Relaxed structures: P63/mmc NbSe2(0001) on P-3m1 TiSe2(0001)

1 cell of NbSe2(0001) on 1 of TiSe2(0001), with [2-1-10] along [11-20]; the film is strained by +2.3% and +2.3% in the plane and −1.4% along its normal. The learned potential PET-MAD placed the film on the substrate, for up to three pairs of terminations. DFT then relaxed up to 6 Å on each side of the interface, with the rest of the substrate held and the rest of the film rigid, and the same atoms of each slab alone.

The interface (2 Nb, 8 Se and 2 Ti atoms), relaxed in r2SCAN+rVV10:
12
Lattice="3.5461 0 0 -1.7731 3.0711 0 0 0 34.56" pbc="T T F"
Se 1.771 1.024 6.64
Ti 1.765 3.06 8.159
Se -0.003 2.05 9.68
Se 1.772 1.014 12.605
Ti 1.772 3.067 14.121
Se -0.004 2.039 15.632
Se 1.77 1.018 18.538
Nb 1.776 3.061 20.172
Se 1.772 1.016 21.805
Se -0.017 2.047 24.78
Nb 1.757 3.069 26.394
Se -0.02 2.042 28.032

The strained slab of P63/mmc NbSe2(0001) alone (2 Nb and 4 Se atoms), relaxed in r2SCAN+rVV10:
6
Lattice="3.5461 0 0 -1.7731 3.0711 0 0 0 23.04" pbc="T T F"
Se 1.77 1.01 6.745
Nb 1.776 3.053 8.392
Se 1.772 1.008 10.019
Se -0.016 2.039 12.976
Nb 1.758 3.061 14.59
Se -0.019 2.034 16.227
